Relaxed surfaces of LuTaTiO6 (P21/c)

Miller indices refer to the conventional cell with roughly a = 5.2 Å, b = 14.6 Å, c = 5.5 Å, beta = 90.3°. A slab's termination, or an adsorbate's site, needn't be the most stable one. Unless it was free, the lattice is the bulk crystal's, which may come from another functional.

A (001) slab (8 Lu, 48 O, 8 Ta and 8 Ti atoms), relaxed in r2SCAN:
72
Lattice="5.1399 0 0 0 14.5311 0 0 0 25.6134" pbc="T T F"
O 4.964 5.872 7.601
O 2.676 8.666 7.727
O 0.256 1.395 7.779
O 2.363 13.146 7.774
O 2.248 3.772 7.854
O 0.338 10.827 7.959
Ta 3.712 4.859 8.472
Ti 3.938 9.639 8.471
Lu 3.878 14.518 8.636
Ti 1.12 2.478 8.82
Lu 1.255 7.316 8.799
Ta 1.474 11.999 8.907
O 4.665 3.546 9.397
O 3.045 10.929 9.429
O 2.571 1.422 9.494
O 2.913 6.124 9.535
O 4.746 8.454 9.54
O 0.073 13.181 9.618
O 5.1 1.317 10.393
O 2.651 13.216 10.423
O 0.369 5.991 10.505
O 2.144 8.48 10.588
O 2.012 3.571 10.696
O 0.62 11.034 10.768
Ta 3.618 2.408 11.014
Ti 4.065 12.162 11.089
Lu 3.886 7.273 11.324
Lu 1.25 14.486 11.558
Ti 1.032 4.854 11.713
Ta 1.567 9.743 11.816
O 4.49 3.739 12.087
O 3.207 10.828 12.131
O 2.99 1.191 12.244
O 4.699 13.302 12.294
O 2.471 5.9 12.378
O 0.096 8.618 12.475
O 5.044 5.913 13.138
O 2.669 8.631 13.236
O 0.441 1.229 13.32
O 2.15 13.34 13.369
O 1.933 3.703 13.482
O 0.65 10.792 13.527
Ta 3.573 4.788 13.797
Ti 4.108 9.677 13.901
Lu 3.89 0.045 14.055
Lu 1.254 7.258 14.29
Ti 1.075 2.369 14.525
Ta 1.522 12.123 14.6
O 4.52 3.497 14.846
O 3.128 10.96 14.918
O 2.996 6.051 15.025
O 4.771 8.54 15.108
O 2.488 1.315 15.191
O 0.04 13.214 15.221
O 5.067 1.35 15.996
O 0.394 6.077 16.074
O 2.227 8.407 16.078
O 2.569 13.109 16.119
O 2.095 3.602 16.185
O 0.475 10.985 16.217
Ta 3.666 2.532 16.707
Lu 3.885 7.215 16.814
Ti 4.02 12.053 16.793
Lu 1.261 0.014 16.977
Ti 1.202 4.892 17.143
Ta 1.428 9.672 17.142
O 4.802 3.704 17.655
O 2.777 1.385 17.84
O 2.892 10.759 17.759
O 4.884 13.136 17.834
O 2.464 5.865 17.887
O 0.176 8.659 18.013

A (001) slab (8 Lu, 48 O, 8 Ta and 8 Ti atoms), relaxed in r2SCAN:
72
Lattice="5.1399 0 0 0 14.5311 0 0 0 28.1051" pbc="T T F"
O 0.062 1.349 7.626
O 2.416 13.116 7.618
Lu 3.797 0.016 8.506
Ti 0.665 2.253 8.988
Ta 1.749 12.211 9.059
O 5.068 12.959 9.235
O 4.449 3.442 9.339
O 2.397 1.445 9.357
O 3.034 10.94 9.468
O 4.93 1.157 10.247
O 2.597 13.349 10.3
O 2.421 8.419 10.394
O 0.173 6.009 10.466
O 0.641 10.953 10.527
O 1.769 3.577 10.581
Ta 3.417 2.603 10.755
Ti 4.192 12.029 10.847
Lu 3.879 7.241 11.437
Ta 1.764 9.674 11.511
Lu 1.255 0.11 11.585
Ti 0.834 4.925 11.617
O 4.316 3.802 12.015
O 3.323 10.808 12.019
O 4.724 13.269 12.023
O 3.001 1.288 12.101
O 0.213 8.647 12.191
O 2.376 5.914 12.277
O 2.752 8.611 13.039
O 4.962 5.964 13.107
O 0.389 1.264 13.247
O 2.182 13.339 13.166
O 0.789 10.77 13.331
O 1.789 3.749 13.422
Ti 4.239 9.735 13.637
Ta 3.457 4.776 13.687
Lu 3.84 0.051 13.9
Lu 1.31 7.317 14.205
Ta 1.694 12.041 14.418
Ti 0.912 2.469 14.468
O 3.362 11.014 14.683
O 4.362 3.505 14.775
O 2.969 6.074 14.939
O 4.762 8.53 14.859
O 0.189 13.229 14.998
O 2.399 1.346 15.066
O 2.775 13.179 15.828
O 4.938 1.382 15.914
O 2.149 8.554 16.004
O 1.828 3.543 16.086
O 0.427 6.003 16.082
O 0.835 11.068 16.091
Lu 3.895 7.376 16.52
Ti 4.316 12.19 16.488
Ta 3.387 2.409 16.594
Lu 1.272 14.506 16.668
Ti 0.959 4.764 17.259
Ta 1.734 9.868 17.35
O 3.382 10.843 17.524
O 4.51 3.687 17.578
O 4.978 13.275 17.639
O 2.73 1.153 17.711
O 2.554 6.084 17.805
O 0.22 8.422 17.858
O 2.117 3.674 18.638
O 2.753 8.711 18.748
O 0.702 10.708 18.766
O 0.083 5.693 18.87
Ta 3.401 4.946 19.046
Ti 4.486 9.518 19.117
Lu 1.354 7.282 19.599
O 2.735 5.851 20.487
O 5.089 8.615 20.479

A (011) slab (8 Lu, 48 O, 8 Ta and 8 Ti atoms), relaxed in r2SCAN:
72
Lattice="5.1399 0 0 0.0217 15.5493 0 0 0 25.5609" pbc="T T F"
O 2.473 7.227 7.616
O 0.103 15.054 7.646
O 4.43 2.035 8.471
O 0.183 4.808 8.548
O 3.181 9.88 8.467
O 2.406 12.624 8.473
Ti 0.68 0.829 8.592
Ta 1.821 8.617 8.598
Lu 3.859 6.257 8.991
Lu 3.862 14.117 8.976
O 0.029 7.959 9.124
O 2.398 0.154 9.264
O 1.777 2.598 9.541
O 0.719 10.333 9.484
Ti 0.83 4.199 10.024
Ta 1.744 11.925 10.003
Ta 3.422 1.736 10.1
O 4.953 0.281 10.17
O 2.659 8.06 10.185
Ti 4.228 9.494 10.155
O 0.176 13.079 10.218
O 2.364 5.346 10.292
O 4.328 3.306 10.837
O 3.331 11.014 10.816
O 4.929 5.717 11.012
O 2.748 13.456 11.002
O 4.751 8.734 11.74
Lu 1.354 15.094 11.709
O 2.976 0.975 11.82
Lu 1.227 7.252 11.765
Ta 3.449 4.8 12.033
Ti 4.25 12.662 11.98
O 0.8 11.555 12.063
O 1.783 3.775 12.159
O 4.751 14.189 12.704
O 2.997 6.451 12.766
O 2.165 9.098 12.795
O 0.41 1.36 12.857
O 3.379 11.774 13.402
O 4.362 3.995 13.498
Ta 1.712 10.749 13.528
Ti 0.912 2.887 13.581
O 2.186 14.574 13.741
O 0.41 6.815 13.821
Lu 3.934 8.297 13.796
Lu 3.808 0.456 13.852
O 0.233 9.832 14.549
O 2.414 2.093 14.559
O 1.831 4.535 14.745
O 0.833 12.243 14.724
O 4.986 2.47 15.343
O 2.797 10.203 15.269
Ti 0.934 6.055 15.406
O 2.502 7.489 15.376
O 0.209 15.268 15.391
Ti 4.331 11.35 15.537
Ta 1.739 13.813 15.461
Ta 3.417 3.624 15.558
O 3.385 12.951 16.02
O 4.443 5.216 16.077
O 2.764 15.395 16.297
O 5.133 7.591 16.437
Lu 1.3 1.432 16.585
Lu 1.303 9.293 16.57
Ta 3.34 6.932 16.963
O 4.978 10.741 17.013
Ti 4.482 14.72 16.969
O 2.755 2.926 17.088
O 1.981 5.669 17.094
O 0.732 13.514 17.09
O 5.059 0.496 17.915
O 2.688 8.322 17.945

A (13-1) slab (16 Lu, 96 O, 16 Ta and 16 Ti atoms), relaxed in r2SCAN:
144
Lattice="7.5677 0 0 -2.9495 18.3932 0 0 0 27.5801" pbc="T T F"
O 0.722 13.282 7.488
O 0.805 16.223 8.069
O 2.008 0.146 8.304
O 0.782 3.745 8.383
O -0.297 6.184 8.538
O 3.584 15.238 8.481
O 3.492 3.133 8.572
O 3.298 12.325 8.649
O 0.466 9.149 8.688
O -1.62 12.395 8.867
O 2.744 18.191 8.879
Ti 4.44 13.603 9.036
O -1.296 14.914 9.036
Ta 0.085 13.504 9.071
Ti -0.849 16.861 9.077
Lu 3.897 1.089 9.22
O 6.102 2.622 9.227
Ta 0.967 7.394 9.248
Ta 2.254 16.329 9.201
Ta 6.789 4.345 9.33
O 2.433 5.916 9.298
O 2.833 8.339 9.314
Lu 0.091 0.896 9.363
Lu 2.365 10.55 9.41
Ti 2.278 3.919 9.475
Lu -1.231 10.381 9.576
Ti 4.121 7.03 9.868
O 0.626 11.659 9.909
O 5.458 8.244 9.984
O 5.152 5.338 10.094
O -2.353 17.346 10.095
O 1.493 14.492 10.151
O 1.81 2.065 10.343
O 0.489 17.367 10.251
O 4.276 10.795 10.611
O 0.272 4.438 10.85
O 4.355 13.817 10.904
O 0.497 7.559 11.01
O 2.745 16.354 11.213
O 4.187 1.352 11.383
O 3.099 3.965 11.413
O 6.921 0.987 11.512
O -0.774 10.197 11.635
O -0.506 13.088 11.623
O 3.831 6.883 11.675
O 1.945 10.116 11.692
Ti 2.437 14.518 11.888
Ti 0.467 11.501 11.997
O -1.287 15.853 12.112
Ta 2.401 1.979 12.202
Ta 4.514 4.951 12.174
Lu 6.069 8.17 12.17
O 2.323 12.535 12.153
Lu 4.54 17.273 12.181
Ta 3.672 11.115 12.34
O 5.79 3.53 12.407
Ta -1.906 14.134 12.364
Lu 0.627 17.125 12.404
O 1.873 0.249 12.479
Lu 2.042 8.063 12.519
Ti 5.648 1.582 12.573
Ti 0.093 4.758 12.732
O 6.222 6.014 12.697
O 4.24 9.256 12.894
O 1.39 5.933 13.004
O 1.196 15.097 13.019
O 3.931 14.892 13.133
O 1.091 3.03 13.186
O 5.017 12.158 13.191
O 2.425 18.138 13.307
O 3.722 2.187 13.711
O 0.144 8.553 13.656
O 3.918 5.231 13.924
O 0.339 11.598 13.869
O -1.313 14.04 14.273
O 6.612 1.627 14.389
O 2.971 10.755 14.395
O 4.749 17.285 14.447
O 2.672 7.851 14.576
O -0.083 17.081 14.562
O -0.178 4.528 14.686
Ti 3.969 9.026 14.848
O 5.408 7.771 14.884
Ti -1.586 12.202 15.007
Lu 2.02 5.721 15.061
O 2.189 13.536 15.101
Ta 0.39 2.669 15.241
O 5.84 10.254 15.173
Lu 0.486 15.052 15.176
Ta 3.018 18.044 15.216
O 1.739 1.249 15.427
Lu 5.561 5.614 15.41
Ta -0.452 8.833 15.406
Ta 1.661 11.805 15.378
Lu 4.14 14.905 15.399
O 2.399 16.324 15.468
Ti 3.595 2.284 15.583
Ti -1.325 17.66 15.692
O 4.836 3.587 15.945
O 2.117 3.668 15.888
O 0.231 6.901 15.905
O 4.568 0.696 15.957
O 4.709 12.797 16.068
O 0.963 9.819 16.167
O -0.125 12.432 16.197
O -1.632 15.824 16.367
O 3.565 6.225 16.57
O 3.79 9.346 16.73
O 4.325 18.361 16.676
O -0.214 2.99 16.969
O 2.252 11.72 17.237
O 0.624 14.81 17.329
O -0.381 17.686 17.429
O -1.09 8.447 17.486
O 3.465 14.832 17.485
O 6.171 5.541 17.596
O 3.436 2.125 17.671
Ti -0.059 6.755 17.712
Lu 5.293 3.403 18.004
Ti 1.784 9.865 18.106
Lu 1.697 3.235 18.17
Lu 3.971 12.888 18.217
O 1.229 5.446 18.266
Ta 3.095 6.391 18.332
O 1.629 7.868 18.282
Ta 4.841 9.439 18.251
O 5.527 11.162 18.353
Lu 0.165 12.696 18.36
Ta -1.142 15.849 18.379
Ti 7.19 0.182 18.544
Ta 3.977 0.28 18.509
Ti 1.961 15.317 18.504
O 2.409 17.264 18.544
O 5.682 1.389 18.713
O -1.631 13.986 18.701
O 0.764 1.459 18.931
O 3.596 4.636 18.892
O 4.359 7.6 19.042
O 0.57 10.651 19.008
O -2.472 16.94 19.099
O 3.28 10.039 19.197
O 2.054 13.638 19.276
O 0.307 15.954 19.511
O 3.34 0.502 20.092

A (11-1) slab (12 Lu, 72 O, 12 Ta and 12 Ti atoms), relaxed in r2SCAN:
108
Lattice="7.5677 0 0 -3.5057 15.0094 0 0 0 26.2664" pbc="T T F"
O 3.598 6.364 7.49
O 0.337 11.997 7.639
O 2.485 13.885 7.667
Lu -0.059 0.342 8.008
Lu 1.971 7.651 8.057
O -2.235 13.826 8.136
O 1.381 1.908 8.165
O -1.287 5.799 8.43
O 0.306 8.967 8.384
O 3.185 11.106 8.502
O 3.312 3.751 8.681
Ta 4.422 5.271 8.735
Ta 1.885 12.519 8.712
Ti -1.038 12.633 8.665
O 1.294 6.178 9.312
O -1.692 11.028 9.384
O 5.891 3.658 9.552
Ti -0.099 4.975 9.592
O 0.228 13.476 9.636
O 4.014 1.28 9.718
Ta 2.338 2.328 9.673
O 2.845 8.581 9.659
Ti 4.063 9.981 9.737
O 6.695 0.955 9.823
O 5.491 8.716 10.032
Ta -0.294 9.658 9.956
O 3.997 6.11 10.312
O 1.056 11.019 10.345
Ti 5.454 2.162 10.524
O 1.039 3.615 10.488
O 2.626 13.104 10.462
O 1.678 0.866 10.81
O -0.404 5.562 11.272
Lu 2.069 7.05 11.283
O 0.248 8.317 11.253
O 3.878 10.783 11.342
O 3.776 3.099 11.403
O -1.901 13.192 11.43
Lu 3.943 14.635 11.396
Lu -0.111 14.685 11.414
Lu 5.575 7.121 11.529
Ti 1.939 11.908 11.879
O 5.303 0.636 12.066
O -0.997 10.404 12.143
O 6.563 2.79 12.203
O 3.696 8.092 12.319
Ta 0.424 4.026 12.489
Ta -2.324 11.718 12.501
O 2.076 5.267 12.556
O 0.722 12.937 12.645
O 4.812 5.353 12.816
Ti 3.585 4.046 12.921
O 3.451 12.719 12.875
O 1.804 10.272 12.978
O 1.702 2.855 13.288
Ti -0.08 9.08 13.345
O 0.055 0.407 13.392
O -1.306 7.773 13.451
O 2.784 0.19 13.622
O 1.429 7.859 13.71
Ta 5.829 1.409 13.766
Ta 3.082 9.101 13.778
O -0.191 5.035 13.948
O 4.503 2.722 14.123
O 4.51 10.336 14.064
O -1.798 12.491 14.201
Ti 1.567 1.219 14.387
Lu 5.498 6.005 14.737
O 1.901 14.944 14.837
O -0.372 2.343 14.925
O -0.271 10.028 14.864
Lu 0.111 13.451 14.852
Lu 3.625 13.501 14.871
O 3.257 4.81 15.014
Lu 1.437 6.077 14.984
O 3.91 7.565 14.994
O 1.828 12.26 15.456
Ti -1.949 10.964 15.742
O 0.88 0.023 15.804
O 2.467 9.511 15.779
O 2.45 2.108 15.921
O -0.491 7.017 15.954
O 5.582 4.411 16.234
Ta 3.8 3.469 16.311
O 4.379 12.171 16.444
Ti -0.557 3.146 16.53
O -0.509 11.846 16.549
O 0.661 4.546 16.607
Ta 1.168 10.799 16.594
O -0.228 14.66 16.63
Ti 3.605 8.152 16.675
O 5.182 9.468 16.715
O 5.198 2.099 16.882
O 2.212 6.949 16.954
Ta -0.916 7.856 17.531
Ti 4.544 0.494 17.601
Ta 1.621 0.608 17.554
O 0.194 9.376 17.586
O 0.321 2.021 17.764
O 4.793 7.328 17.836
O 3.199 4.16 17.882
O 2.125 11.219 18.102
O 2.235 14.31 18.13
Lu 1.534 5.476 18.209
Lu 3.565 12.785 18.259
O 3.169 1.129 18.628
O -2.485 14.251 18.6
O -0.092 6.762 18.777

A (031) slab (12 Lu, 72 O, 12 Ta and 12 Ti atoms), relaxed in r2SCAN:
108
Lattice="5.1399 0 0 0.0652 22.0636 0 0 0 25.555" pbc="T T F"
O 3.455 4.315 6.752
O 3.923 1.335 7.135
O 3.831 12.977 7.319
O 4.389 16.197 7.287
O 3.544 20.076 7.34
O 0.158 9.961 7.848
Ta 3.444 3.044 7.923
Ti 4.328 14.585 8.04
Ta 4.092 21.705 8.033
Lu 4.09 18.128 8.074
Ti 4.112 11.316 8.179
Lu 4.095 8.26 8.313
O 2.804 10.087 8.414
O 0.693 21.337 8.353
O 1.685 2.807 8.52
O 0.314 6.569 8.473
O 0.884 14.156 8.592
O 2.178 17.549 8.648
O 4.359 3.628 9.539
O 3.222 0.005 9.673
O 2.56 7.646 9.747
O 3.398 14.814 9.65
O 4.783 11.643 9.8
O 5.17 18.687 9.905
Lu 1.292 10.23 9.987
Ti 0.982 6.584 10.057
Ti 0.973 2.829 10.251
O 5.07 8.408 10.269
O 2.243 12.24 10.316
Ta 1.695 14.01 10.275
O 0.447 1.14 10.432
O 1.862 4.885 10.43
Ta 1.67 17.655 10.408
Lu 1.396 21.155 10.368
O 0.788 15.967 10.675
O 2.63 19.411 10.657
O 4.437 6.07 11.14
O 3.332 17.085 11.335
O 2.499 2.581 11.382
Ta 3.515 4.407 11.403
O 3.001 9.826 11.449
Ta 3.524 8.073 11.543
O 0.23 13.737 11.59
Ti 4.253 15.451 11.726
Ti 4.195 19.148 11.7
O 4.806 20.81 11.673
Lu 3.931 0.92 11.844
Lu 3.927 12.013 11.813
O 5.046 3.248 11.938
O 2.784 14.29 12.044
O 1.885 7.202 12.159
O 0.445 10.585 12.17
O 0.761 18.232 12.332
O 2.274 21.707 12.382
O 2.953 4.521 13.173
O 4.466 7.996 13.223
O 4.782 15.643 13.385
O 3.342 19.026 13.396
O 2.443 11.938 13.511
O 0.115 0.916 13.617
Lu 1.23 3.244 13.711
Lu 1.299 14.215 13.742
Ti 0.974 10.777 13.829
O 0.421 5.418 13.882
Ti 1.032 7.08 13.855
O 4.996 12.491 13.965
Ta 1.703 18.155 14.012
O 2.225 16.402 14.106
O 2.663 1.584 14.173
O 1.895 9.143 14.22
Ta 1.712 21.821 14.152
O 0.79 20.158 14.415
O 2.597 6.817 14.898
O 4.439 10.261 14.88
O 4.715 3.024 15.123
Ta 3.557 8.573 15.147
O 3.365 21.343 15.125
Lu 3.831 5.073 15.187
O 2.984 13.988 15.239
Ti 4.189 1.335 15.304
Ta 3.532 12.218 15.28
O 0.157 17.82 15.286
Ti 4.245 19.644 15.498
O 0.057 7.541 15.65
Lu 3.935 15.998 15.569
O 0.444 14.585 15.755
O 2.667 18.583 15.808
O 1.939 4.159 15.882
O 1.828 11.414 15.905
O 0.802 0.536 16.016
O 3.049 8.68 16.907
O 3.477 1.357 17.035
O 4.343 12.072 16.963
O 2.422 16.141 17.142
O 4.913 19.659 17.082
O 4.534 4.891 17.202
Lu 1.132 17.968 17.242
Ti 1.115 14.912 17.376
Ta 1.134 4.523 17.522
Lu 1.137 8.1 17.481
Ti 0.899 11.643 17.515
Ta 1.718 1.12 17.632
O 5.069 16.267 17.707
O 1.683 6.152 18.215
O 1.396 13.251 18.236
O 0.838 10.031 18.268
O 1.238 2.829 18.42
O 1.772 21.913 18.803

A (111) slab (12 Lu, 72 O, 12 Ta and 12 Ti atoms), relaxed in r2SCAN:
108
Lattice="7.5381 0 0 3.4899 15.0131 0 0 0 28.0323" pbc="T T F"
O 6.551 6.783 7.225
O 1.816 4.928 7.713
Ti 8.191 6.204 8.046
O 3.884 7.533 8.323
Ta 5.176 6.252 8.447
O 4.231 4.656 8.65
O 1.128 2.523 8.827
O 5.902 2.315 8.923
O 6.961 5.109 8.961
Ti 2.626 3.706 9.102
O 8.688 7.469 9.221
O 3.604 14.434 9.612
Ta 7.155 3.325 9.702
O 3.394 2.296 9.956
O 5.461 6.782 10.297
Lu 3.366 8.301 10.276
O 5.254 9.478 10.35
O 9.047 12.525 10.339
O 7.072 14.595 10.409
Lu 1.716 0.816 10.496
Lu 5.14 1.062 10.496
O 1.616 4.475 10.494
Lu 7.232 8.335 10.625
O 9.161 9.451 11.073
Ta 3.185 13.39 11.06
O 7.412 2.032 11.17
O 6.316 11.873 11.178
O 6.111 4.188 11.313
Ti 7.668 13.118 11.333
O 3.192 6.657 11.69
Ti 4.942 5.543 11.771
O 3.563 11.533 11.781
O 7.953 6.751 11.946
O 9.376 14.399 11.934
Ta 5.353 10.467 12.03
O 4.618 14.297 11.964
Ta 1.689 5.397 12.211
O 2.447 1.669 12.545
O 5.129 1.806 12.523
O 3.519 4.362 12.487
O 6.692 9.202 12.538
O 3.83 9.213 12.614
Ti 9.699 10.264 12.576
Ti 6.85 2.788 12.937
O 8.446 11.629 12.986
O 5.498 6.494 13.111
O 8.203 4.097 13.197
O 7.154 13.832 13.212
Ta 3.658 2.673 13.545
O 7.498 1.395 13.78
O 5.51 11.435 13.838
O 9.117 8.902 13.923
Lu 5.303 14.993 13.912
Lu 3.696 7.494 14.045
Lu 7.332 7.519 13.987
Lu 5.725 0.02 14.12
O 1.911 6.111 14.109
O 5.518 3.578 14.194
O 3.53 13.619 14.252
Ta 7.37 12.34 14.487
O 3.874 1.181 14.82
O 2.825 10.916 14.836
O 5.53 8.519 14.921
O 2.582 3.384 15.047
Ti 4.178 12.225 15.095
O 7.198 5.8 15.418
Ti 1.329 4.749 15.456
O 4.336 5.811 15.494
O 7.509 10.651 15.546
O 5.899 13.207 15.51
O 8.581 13.344 15.488
Ta 9.339 9.616 15.822
Ta 5.675 4.546 16.002
O 1.652 0.614 16.098
O 6.41 0.716 16.068
O 3.075 8.262 16.086
O 7.465 3.481 16.252
O 7.836 8.356 16.342
Ti 6.086 9.47 16.262
Ti 3.36 1.895 16.7
O 4.917 10.825 16.719
O 4.712 3.141 16.855
O 3.616 12.981 16.862
Ta 7.843 1.623 16.973
O 1.867 5.562 16.959
Lu 3.796 6.678 17.408
O 9.412 10.538 17.538
Lu 5.888 13.951 17.536
Lu 9.312 14.197 17.537
O 3.956 0.418 17.624
O 1.981 2.488 17.693
O 5.774 5.536 17.682
O 5.567 8.231 17.735
Lu 7.662 6.712 17.756
O 7.634 12.717 18.076
Ta 3.873 11.689 18.33
O 7.424 0.579 18.42
O 2.34 7.544 18.812
Ti 8.402 11.307 18.93
O 4.067 9.904 19.071
O 5.126 12.698 19.109
O 9.9 12.49 19.205
O 6.797 10.357 19.383
Ta 5.852 8.761 19.585
O 7.144 7.48 19.71
Ti 2.837 8.81 19.986
O 9.212 10.085 20.319
O 4.477 8.23 20.808

A (131) slab (16 Lu, 96 O, 16 Ta and 16 Ti atoms), relaxed in r2SCAN:
144
Lattice="7.5381 0 0 2.9315 18.4204 0 0 0 27.596" pbc="T T F"
O 4.437 16.786 7.47
O 1.39 1.429 8.039
O 3.251 3.655 8.2
O 6.223 0.393 8.413
O 4.485 7.109 8.369
O 1.752 6.602 8.516
O 5.38 9.676 8.537
O 9.463 15.826 8.586
O 4.768 12.722 8.705
O 6.792 15.948 8.75
O 3.584 0.046 8.874
O 7.001 3.322 8.879
Ti 5.058 16.999 8.943
Ta 3.056 1.971 9.011
Ta 8.287 17.181 8.979
Ti 7.503 1.518 9.133
O 2.372 11.805 9.073
Ti 6.032 7.833 9.2
Ti 4.336 10.944 9.185
Lu 1.112 4.685 9.284
O 6.721 6.13 9.286
O 2.808 9.354 9.305
Lu 2.877 13.984 9.338
Lu 5.126 4.484 9.371
Ta 3.003 7.408 9.52
O 7.653 8.888 9.502
Lu 6.416 13.901 9.482
Ta 8.667 10.457 9.743
O 7.306 11.775 9.923
O 4.562 15.202 9.886
O 4.546 2.498 10.125
O 3.692 17.993 10.098
O 1.745 2.493 10.263
O 3.41 5.573 10.396
O 8.49 14.288 10.56
O 4.971 7.94 10.756
O 8.407 17.381 10.849
O 4.687 11.081 10.968
O 6.988 1.453 11.147
O 1.07 4.825 11.438
O 2.073 7.55 11.382
O 5.871 4.478 11.534
O 8.951 10.317 11.6
O 3.233 13.611 11.648
O 5.969 13.709 11.568
O 5.732 16.643 11.658
Ta 10.295 18.027 11.776
Ta 4.7 15.075 11.938
Lu 6.628 11.639 12.049
O 3.564 0.936 12.109
O 2.878 16.039 12.105
Lu 5.267 2.363 12.211
Ti 2.867 5.419 12.215
Ti 9.021 14.496 12.226
Ti 8.364 8.47 12.35
Lu 1.719 2.269 12.436
Ti 7.083 17.717 12.396
O 3.365 3.762 12.524
O 7.006 7.047 12.46
Lu 3.188 11.534 12.458
O 6.645 9.488 12.592
Ta 7.145 5.111 12.714
Ta 5.16 8.163 12.664
O 8.474 12.731 12.89
O 1.083 0.22 13.002
O 3.862 9.436 13.035
O 4.152 6.532 13.098
O 8.801 18.399 13.101
O 7.775 15.585 13.153
O 7.444 3.2 13.348
O 5.058 12.061 13.586
O 1.496 5.635 13.736
O 4.925 15.104 13.86
O 8.902 8.678 14.01
O 6.516 17.539 14.248
O 6.185 5.155 14.443
O 5.159 2.341 14.495
O 2.269 14.208 14.498
O 2.407 2.099 14.594
O 2.56 11.304 14.561
O 5.485 8.008 14.706
Ta 8.8 12.576 14.932
Ta 6.814 15.629 14.882
O 7.314 11.252 15.004
Lu 3.233 9.206 15.138
O 6.954 13.693 15.136
O 3.056 16.978 15.072
Lu 1.771 0.05 15.16
Ti 6.877 3.023 15.2
Ti 5.596 12.269 15.246
Ti 4.939 6.243 15.37
Ti 3.554 15.32 15.381
Lu 8.692 18.377 15.385
O 7.464 1.383 15.487
O 3.544 4.7 15.491
Lu 7.331 9.1 15.547
Ta 1.721 5.665 15.658
Ta 3.665 2.713 15.82
O 0.689 4.096 15.938
O 3.188 7.129 15.948
O 7.99 7.031 16.028
O 5.008 10.422 15.996
O 8.088 16.262 16.062
O 4.349 13.19 16.214
O 5.352 15.915 16.158
O 4.04 0.866 16.449
O 1.734 9.658 16.628
O 5.552 3.358 16.747
O 8.988 12.799 16.84
O 5.47 6.451 17.036
O 3.011 15.167 17.2
O 4.677 18.247 17.333
O 2.729 2.747 17.498
O 9.414 18.241 17.471
O 1.86 5.537 17.71
O 6.653 8.964 17.673
Ta 5.293 10.282 17.853
Lu 7.544 6.838 18.114
O 6.307 11.851 18.094
Ta 3.419 13.332 18.076
Lu 8.833 16.255 18.224
Lu 3.544 6.756 18.258
O 3.613 11.385 18.291
O 7.238 14.61 18.31
Lu 5.309 16.054 18.312
Ti 2.085 9.795 18.411
Ti 7.928 12.907 18.396
Ti 3.525 0.801 18.463
O 4.049 8.935 18.523
Ta 0.434 0.349 18.585
Ta 5.673 3.558 18.617
O 7.444 2.273 18.722
Ti 1.363 3.74 18.653
O 6.958 17.418 18.717
O 7.168 4.791 18.846
O 1.653 8.018 18.89
O 4.496 4.914 19.01
O 8.579 11.063 19.059
O 4.669 14.137 19.08
O 4.805 1.926 19.183
O 9.475 13.63 19.227
O 3.171 17.085 19.396
O 2.1 0.89 19.557
O 1.984 3.954 20.126

A (120) slab (12 Lu, 72 O, 12 Ta and 12 Ti atoms), relaxed in r2SCAN:
108
Lattice="5.5343 0 0 -0.0404 17.7996 0 0 0 29.9138" pbc="T T F"
O 4.241 16.509 7.59
O 0.934 5.55 8.773
O 0.036 14.308 9.113
Ti 4.449 15.932 9.081
O 3.375 8.185 9.213
Ta 1.873 6.936 9.547
O 0.604 8.312 9.494
O 2.913 14.394 9.543
O 3.248 5.382 9.738
O 2.897 1.96 9.825
Lu 1.426 3.74 9.892
Lu 4.469 12.688 9.911
O 0.705 16.585 9.954
O 5.238 10.722 10.104
Ti 1.785 0.633 10.31
O 0.378 1.772 10.252
O 3.343 16.947 10.328
Ta 4.563 8.909 10.506
Ta 1.378 14.83 10.506
O 5.215 4.224 11.192
O 0.593 13.114 11.276
Ti 3.908 5.443 11.404
O 1.865 6.739 11.432
O 4.672 7.14 11.533
O 3.159 9.709 11.622
Lu 4.273 2.253 11.705
O 2.532 3.893 11.744
O 3.36 12.667 11.7
Lu 1.407 11.054 11.817
O 2.355 0.59 12.06
O 4.756 15.15 12.082
O 0.264 9.213 12.249
Ta 3.752 16.751 12.234
O 2.007 15.405 12.253
O 5.048 0.294 12.468
Ti 0.92 7.529 12.901
Ti 4.524 13.359 12.911
O 0.524 2.722 13.265
O 5.157 11.575 13.394
O 3.491 5.358 13.486
Ta 1.808 4.011 13.569
O 0.719 5.614 13.693
O 3.202 2.521 13.841
Lu 3.949 9.619 13.762
O 2.257 11.148 13.826
O 2.196 8.16 13.941
Lu 1.254 0.745 13.963
O 3.048 16.812 14.057
O 0.685 13.687 14.19
O 3.474 13.874 14.343
Ti 1.656 15.317 14.286
O 5.095 7.731 14.35
O 0.407 16.551 14.509
Ta 4.54 5.959 14.949
Ta 0.954 11.84 14.964
O 5.087 1.249 15.405
Ti 3.837 2.483 15.628
O 2.019 3.925 15.571
O 0.399 10.068 15.563
O 4.809 4.112 15.724
O 2.446 0.988 15.857
O 3.298 9.64 15.972
Lu 4.24 17.055 15.95
O 3.237 6.652 16.088
O 2.292 15.279 16.073
Lu 1.544 8.181 16.152
O 4.775 12.186 16.221
Ta 3.686 13.789 16.345
O 2.003 12.442 16.428
O 0.337 6.225 16.52
O 4.97 15.077 16.649
Ti 0.97 4.441 17.003
Ti 4.574 10.271 17.013
O 0.446 17.505 17.446
Ta 1.742 1.049 17.679
O 3.487 2.395 17.66
O 5.23 8.586 17.665
O 0.738 2.649 17.832
O 3.139 17.21 17.854
Lu 4.087 6.745 18.097
O 2.134 5.133 18.214
O 2.962 13.907 18.17
Lu 1.221 15.547 18.209
O 2.335 8.091 18.292
O 0.822 10.659 18.381
O 3.629 11.061 18.481
Ti 1.586 12.356 18.509
O 4.901 4.686 18.638
O 0.279 13.576 18.722
Ta 4.116 2.97 19.408
Ta 0.931 8.891 19.408
O 2.151 0.853 19.585
Ti 3.709 17.167 19.604
O 5.115 16.028 19.662
O 0.256 7.077 19.81
O 4.789 1.215 19.959
Lu 1.024 5.112 20.003
Lu 4.068 14.059 20.022
O 2.597 15.84 20.088
O 2.246 12.418 20.176
O 2.581 3.406 20.371
O 4.89 9.488 20.42
Ta 3.621 10.864 20.367
O 2.119 9.615 20.701
Ti 1.045 1.868 20.833
O 5.458 3.491 20.801
O 4.56 12.249 21.141
O 1.253 1.291 22.324
